Relaxed structures: Cmce Ga(001) on Pm-3m LaCd(110)

5 cells of Ga(001) on 4 of LaCd(110), with [3-10] along [001]; the film is strained by +2.2% and +0.0% in the plane and −0.4% along its normal. The learned potential PET-MAD placed the film on the substrate, for up to three pairs of terminations. DFT then relaxed up to 6 Å on each side of the interface, with the rest of the substrate held and the rest of the film rigid, and the same atoms of each slab alone.

The interface (Cd20Ga60La20), relaxed in r2SCAN+rVV10:
100
Lattice="-7.8105 0 0 -3.9053 -11.0457 0 0 0 38.4" pbc="T T F"
La -7.812 -5.526 6.849
La -3.907 -5.526 6.849
La -3.907 -0.004 6.849
La -0.002 -0.004 6.849
Cd -9.76 -8.285 7.016
Cd -5.855 -8.285 7.016
Cd -5.855 -2.762 7.016
Cd -1.95 -2.762 7.016
Cd -9.76 -11.043 9.499
Cd -5.855 -11.043 9.499
Cd -9.76 -5.52 9.499
Cd -5.855 -5.52 9.499
La -7.813 -8.286 9.691
La -3.908 -8.286 9.691
La -7.813 -2.763 9.691
La -3.908 -2.763 9.691
Cd -9.763 -8.284 12.37
Cd -5.858 -8.284 12.37
La -7.811 -5.523 12.37
La -3.905 -5.523 12.37
Cd -5.858 -2.761 12.37
Cd -1.953 -2.761 12.37
La -3.905 0 12.37
La 0 0 12.37
La -7.715 -8.37 15.015
Cd -2.033 -5.45 15.008
La -7.718 -2.564 14.973
La -3.84 -8.236 15.215
Cd -5.864 -5.498 15.204
La -3.881 -2.743 15.182
Cd -5.826 -11.03 15.604
Cd -9.679 -10.995 15.65
Cd -9.173 -8.609 17.75
Cd -1.422 -2.388 17.651
Cd -6.306 -8.145 17.839
La -8.269 -5.45 17.768
Cd -6.341 -2.663 17.796
La -4.124 -5.486 18.288
La -3.943 -10.248 18.477
La -3.932 -0.711 18.522
Ga -10.319 -7.619 19.988
Ga -2.419 -3.38 20.003
Ga -6.471 -5.505 20.213
Ga -6.522 -1.221 20.245
Ga -6.474 -9.756 20.328
Ga -9.142 -9.914 20.576
Ga -5.022 -7.683 20.576
Ga -5.01 -3.38 20.558
Ga -1.315 -1.147 20.551
Ga -9.014 -5.57 20.75
Ga -11.001 -9.176 22.236
Ga -3.11 -4.735 22.325
Ga -6.921 -2.671 22.341
Ga -6.922 -7.039 22.365
Ga -3.065 -0.4 22.365
Ga -8.209 -9.085 22.915
Ga -0.336 -0.31 22.897
Ga -4.212 -6.861 23.005
Ga -8.167 -4.681 23.03
Ga -4.268 -2.465 22.973
Ga -6.202 -10.102 24.494
Ga -10.102 -7.906 24.502
Ga -6.187 -5.689 24.521
Ga -2.323 -3.456 24.53
Ga -6.219 -1.264 24.5
Ga -8.953 -10.24 25.237
Ga -5.048 -8.031 25.237
Ga -8.953 -5.822 25.237
Ga -5.048 -3.613 25.237
Ga -1.142 -1.404 25.237
Ga -10.907 -9.135 26.732
Ga -7.001 -6.925 26.732
Ga -3.096 -4.716 26.732
Ga -7.001 -2.507 26.732
Ga -3.096 -0.298 26.732
Ga -8.206 -8.983 27.419
Ga -4.301 -6.773 27.419
Ga -8.206 -4.564 27.419
Ga -4.301 -2.355 27.419
Ga -0.396 -0.146 27.419
Ga -6.268 -10.252 29.071
Ga -10.173 -8.043 29.071
Ga -6.268 -5.833 29.071
Ga -2.362 -3.624 29.071
Ga -6.268 -1.415 29.071
Ga -8.885 -10.38 29.585
Ga -4.98 -8.171 29.585
Ga -8.885 -5.962 29.585
Ga -4.98 -3.752 29.585
Ga -1.075 -1.543 29.585
Ga -7.281 -10.815 31.603
Ga -4.789 -10.72 31.565
Ga -3.376 -8.606 31.603
Ga -8.694 -8.51 31.565
Ga -7.281 -6.397 31.603
Ga -4.789 -6.301 31.565
Ga -3.376 -4.187 31.603
Ga -8.694 -4.092 31.565
Ga -7.281 -1.978 31.603
Ga -4.789 -1.883 31.565

The strained slab of Cmce Ga(001) alone (Ga60), relaxed in r2SCAN+rVV10:
60
Lattice="-7.8105 0 0 -3.9053 -11.0457 0 0 0 25.6" pbc="T T F"
Ga -9.143 -9.678 7.25
Ga -5.237 -7.469 7.25
Ga -9.143 -5.26 7.25
Ga -5.237 -3.051 7.25
Ga -1.332 -0.842 7.25
Ga -6.643 -9.588 7.257
Ga -2.737 -7.379 7.257
Ga -6.643 -5.17 7.257
Ga -2.737 -2.961 7.257
Ga -6.642 -0.751 7.257
Ga -10.833 -9.31 9.205
Ga -6.927 -7.1 9.205
Ga -3.022 -4.891 9.205
Ga -6.927 -2.682 9.205
Ga -3.022 -0.473 9.205
Ga -8.193 -9.183 9.747
Ga -4.287 -6.974 9.747
Ga -8.193 -4.765 9.747
Ga -4.287 -2.556 9.747
Ga -0.382 -0.347 9.747
Ga -6.197 -10.076 11.336
Ga -10.102 -7.867 11.336
Ga -6.196 -5.658 11.336
Ga -2.291 -3.449 11.336
Ga -6.196 -1.239 11.336
Ga -8.892 -10.247 12.052
Ga -4.987 -8.037 12.052
Ga -8.892 -5.828 12.052
Ga -4.987 -3.619 12.052
Ga -1.081 -1.41 12.052
Ga -10.846 -9.141 13.547
Ga -6.941 -6.932 13.547
Ga -3.035 -4.723 13.547
Ga -6.941 -2.513 13.547
Ga -3.035 -0.304 13.547
Ga -8.146 -8.989 14.233
Ga -4.241 -6.78 14.233
Ga -8.146 -4.571 14.233
Ga -4.241 -2.361 14.233
Ga -0.335 -0.152 14.233
Ga -6.207 -10.258 15.885
Ga -10.112 -8.049 15.885
Ga -6.207 -5.84 15.885
Ga -2.301 -3.63 15.885
Ga -6.207 -1.421 15.885
Ga -8.824 -10.386 16.399
Ga -4.919 -8.177 16.399
Ga -8.824 -5.968 16.399
Ga -4.919 -3.759 16.399
Ga -1.014 -1.549 16.399
Ga -7.221 -10.821 18.417
Ga -4.728 -10.726 18.379
Ga -3.315 -8.612 18.417
Ga -8.633 -8.517 18.379
Ga -7.221 -6.403 18.417
Ga -4.728 -6.308 18.379
Ga -3.315 -4.194 18.417
Ga -8.633 -4.098 18.379
Ga -7.221 -1.984 18.417
Ga -4.728 -1.889 18.379
